Relaxed surfaces of Ta2S (Pbcm)

Miller indices refer to the conventional cell with roughly a = 7.4 Å, b = 5.6 Å, c = 15.2 Å. A slab's termination, or an adsorbate's site, needn't be the most stable one. Unless it was free, the lattice is the bulk crystal's, which may come from another functional.

A (001) slab with H added as an adsorbate (HS12Ta24), relaxed in r2SCAN with the first 29 atoms held:
37
Lattice="5.6162 0 0 0 7.3868 0 0 0 30.152" pbc="T T F"
S 4.231 6.279 6.296
S 4.142 3.05 7.593
S 1.366 4.316 7.569
Ta 3.535 0.742 7.675
Ta 0.614 6.673 7.683
Ta 3.438 5.306 8.546
Ta 0.622 2.063 8.554
Ta 2.054 0.07 10.025
Ta 3.565 2.579 9.984
Ta 0.749 4.811 9.956
Ta 4.865 7.338 10.059
Ta 0.595 2.086 11.473
Ta 3.407 5.303 11.463
S 4.117 3.046 12.316
S 1.309 4.345 12.283
Ta 3.396 0.717 12.448
Ta 0.601 6.668 12.452
S 1.402 1.319 13.825
S 4.214 6.068 13.827
Ta 5.015 0.719 15.2
Ta 2.22 6.67 15.204
S 1.499 4.34 15.336
S 4.307 3.042 15.369
Ta 2.209 2.084 16.189
Ta 5.021 5.301 16.179
Ta 0.751 0.049 17.593
Ta 3.562 7.317 17.627
Ta 4.868 2.575 17.696
Ta 2.051 4.808 17.668
Ta 2.182 2.069 19.118
Ta 4.995 5.312 19.111
Ta 4.995 0.676 19.975
Ta 2.123 6.63 19.974
S 4.263 3.032 20.073
S 1.462 4.324 20.066
H 4.098 6.364 20.679
S 1.383 1.08 21.362

A (001) slab with S added as an adsorbate (S13Ta24), relaxed in r2SCAN with the first 29 atoms held:
37
Lattice="5.6162 0 0 0 7.3868 0 0 0 30.152" pbc="T T F"
S 4.231 6.279 6.296
S 4.142 3.05 7.593
S 1.366 4.316 7.569
Ta 3.535 0.742 7.675
Ta 0.614 6.673 7.683
Ta 3.438 5.306 8.546
Ta 0.622 2.063 8.554
Ta 2.054 0.07 10.025
Ta 3.565 2.579 9.984
Ta 0.749 4.811 9.956
Ta 4.865 7.338 10.059
Ta 0.595 2.086 11.473
Ta 3.407 5.303 11.463
S 4.117 3.046 12.316
S 1.309 4.345 12.283
Ta 3.396 0.717 12.448
Ta 0.601 6.668 12.452
S 1.402 1.319 13.825
S 4.214 6.068 13.827
Ta 5.015 0.719 15.2
Ta 2.22 6.67 15.204
S 1.499 4.34 15.336
S 4.307 3.042 15.369
Ta 2.209 2.084 16.189
Ta 5.021 5.301 16.179
Ta 0.751 0.049 17.593
Ta 3.562 7.317 17.627
Ta 4.868 2.575 17.696
Ta 2.051 4.808 17.668
Ta 2.171 2.059 19.107
Ta 4.98 5.309 19.112
Ta 4.966 0.724 20.035
S 1.446 4.328 20.035
Ta 2.149 6.641 20.031
S 4.25 3.038 20.057
S 1.379 1.137 21.358
S 4.184 6.232 21.357

A (001) slab with H added as an adsorbate (HS24Ta48), relaxed in RPBE with the first 38 atoms held:
73
Lattice="5.6566 7.4538 0 -5.6566 7.4538 0 0 0 30.3476" pbc="T T F"
S -1.396 6.339 6.302
S 4.261 6.339 6.302
S -1.487 3.073 7.611
S 1.373 4.352 7.587
S -1.487 10.527 7.611
S 1.373 11.806 7.587
Ta -5.043 6.726 7.713
Ta 0.613 6.726 7.713
Ta -2.099 8.199 7.704
Ta 3.558 8.199 7.704
Ta 0.629 2.086 8.593
Ta -2.193 5.345 8.581
Ta 3.464 5.345 8.581
Ta 0.629 9.54 8.593
Ta 0.754 4.845 10.002
Ta -2.067 10.062 10.032
Ta 3.589 10.062 10.032
Ta 0.754 12.298 10.002
Ta -0.756 7.403 10.105
Ta 4.901 7.403 10.105
Ta -3.586 7.519 10.072
Ta 2.071 7.519 10.072
Ta 0.604 2.103 11.532
Ta -2.221 5.347 11.521
Ta 3.435 5.347 11.521
Ta 0.604 9.557 11.532
S -1.506 3.071 12.389
S 1.322 4.384 12.356
S -1.506 10.524 12.389
S 1.322 11.838 12.356
Ta -5.054 6.727 12.523
Ta 0.603 6.727 12.523
Ta -2.236 8.174 12.52
Ta 3.421 8.174 12.52
S -1.412 6.128 13.926
S 4.245 6.128 13.926
S -4.245 8.779 13.921
S 1.412 8.779 13.921
Ta -3.425 6.73 15.329
Ta 2.23 6.73 15.322
Ta -0.606 8.177 15.329
Ta 5.054 8.177 15.325
S -1.331 3.067 15.477
S 1.5 4.378 15.461
S -1.327 10.521 15.494
S 1.499 11.834 15.463
Ta -0.61 5.342 16.315
Ta -3.439 9.554 16.327
Ta 2.218 9.559 16.326
Ta -0.608 12.799 16.309
Ta 3.58 7.388 17.744
Ta 0.752 7.498 17.743
Ta -0.753 2.601 17.831
Ta -3.597 4.841 17.822
Ta 2.074 4.831 17.819
Ta -2.072 7.387 17.767
Ta -4.908 7.498 17.751
Ta -0.746 10.072 17.854
Ta -0.632 5.373 19.257
Ta -3.464 9.548 19.27
Ta 2.196 9.544 19.276
Ta -0.639 12.812 19.263
Ta -3.517 6.695 20.143
Ta 2.116 6.694 20.138
Ta 5.022 8.15 20.132
Ta -0.614 8.161 20.143
S -1.358 3.075 20.238
S 1.462 4.367 20.225
S -1.375 10.532 20.26
S 1.496 11.828 20.255
H 4.144 6.436 20.841
S -4.261 8.531 21.548
S 1.393 8.558 21.543

A (001) slab with S added as an adsorbate (S25Ta48), relaxed in RPBE with the first 38 atoms held:
73
Lattice="5.6566 7.4538 0 -5.6566 7.4538 0 0 0 30.3476" pbc="T T F"
S -1.396 6.339 6.302
S 4.261 6.339 6.302
S -1.487 3.073 7.611
S 1.373 4.352 7.587
S -1.487 10.527 7.611
S 1.373 11.806 7.587
Ta -5.043 6.726 7.713
Ta 0.613 6.726 7.713
Ta -2.099 8.199 7.704
Ta 3.558 8.199 7.704
Ta 0.629 2.086 8.593
Ta -2.193 5.345 8.581
Ta 3.464 5.345 8.581
Ta 0.629 9.54 8.593
Ta 0.754 4.845 10.002
Ta -2.067 10.062 10.032
Ta 3.589 10.062 10.032
Ta 0.754 12.298 10.002
Ta -0.756 7.403 10.105
Ta 4.901 7.403 10.105
Ta -3.586 7.519 10.072
Ta 2.071 7.519 10.072
Ta 0.604 2.103 11.532
Ta -2.221 5.347 11.521
Ta 3.435 5.347 11.521
Ta 0.604 9.557 11.532
S -1.506 3.071 12.389
S 1.322 4.384 12.356
S -1.506 10.524 12.389
S 1.322 11.838 12.356
Ta -5.054 6.727 12.523
Ta 0.603 6.727 12.523
Ta -2.236 8.174 12.52
Ta 3.421 8.174 12.52
S -1.412 6.128 13.926
S 4.245 6.128 13.926
S -4.245 8.779 13.921
S 1.412 8.779 13.921
Ta -3.433 6.727 15.322
Ta 2.235 6.735 15.328
Ta -0.604 8.181 15.32
Ta 5.048 8.174 15.326
S -1.327 3.069 15.487
S 1.508 4.384 15.461
S -1.334 10.526 15.474
S 1.494 11.832 15.46
Ta -0.606 5.351 16.305
Ta -3.447 9.559 16.318
Ta 2.218 9.558 16.331
Ta -0.613 12.797 16.328
Ta -2.073 7.393 17.743
Ta -0.753 2.593 17.835
Ta -3.595 4.848 17.814
Ta 2.08 4.848 17.818
Ta 3.579 7.399 17.78
Ta -4.91 7.499 17.754
Ta 0.756 7.501 17.751
Ta -0.755 10.064 17.827
Ta -0.635 5.391 19.24
Ta -3.471 9.549 19.247
Ta 2.184 9.546 19.284
Ta -0.65 12.798 19.277
Ta -3.489 6.712 20.137
Ta -0.639 8.16 20.133
S -1.371 3.1 20.235
S 1.441 4.375 20.201
Ta 2.137 6.705 20.211
Ta 5.013 8.203 20.208
S -1.374 10.515 20.224
S 1.509 11.843 20.245
S 4.218 6.304 21.54
S -4.191 8.557 21.546
S 1.331 8.604 21.541
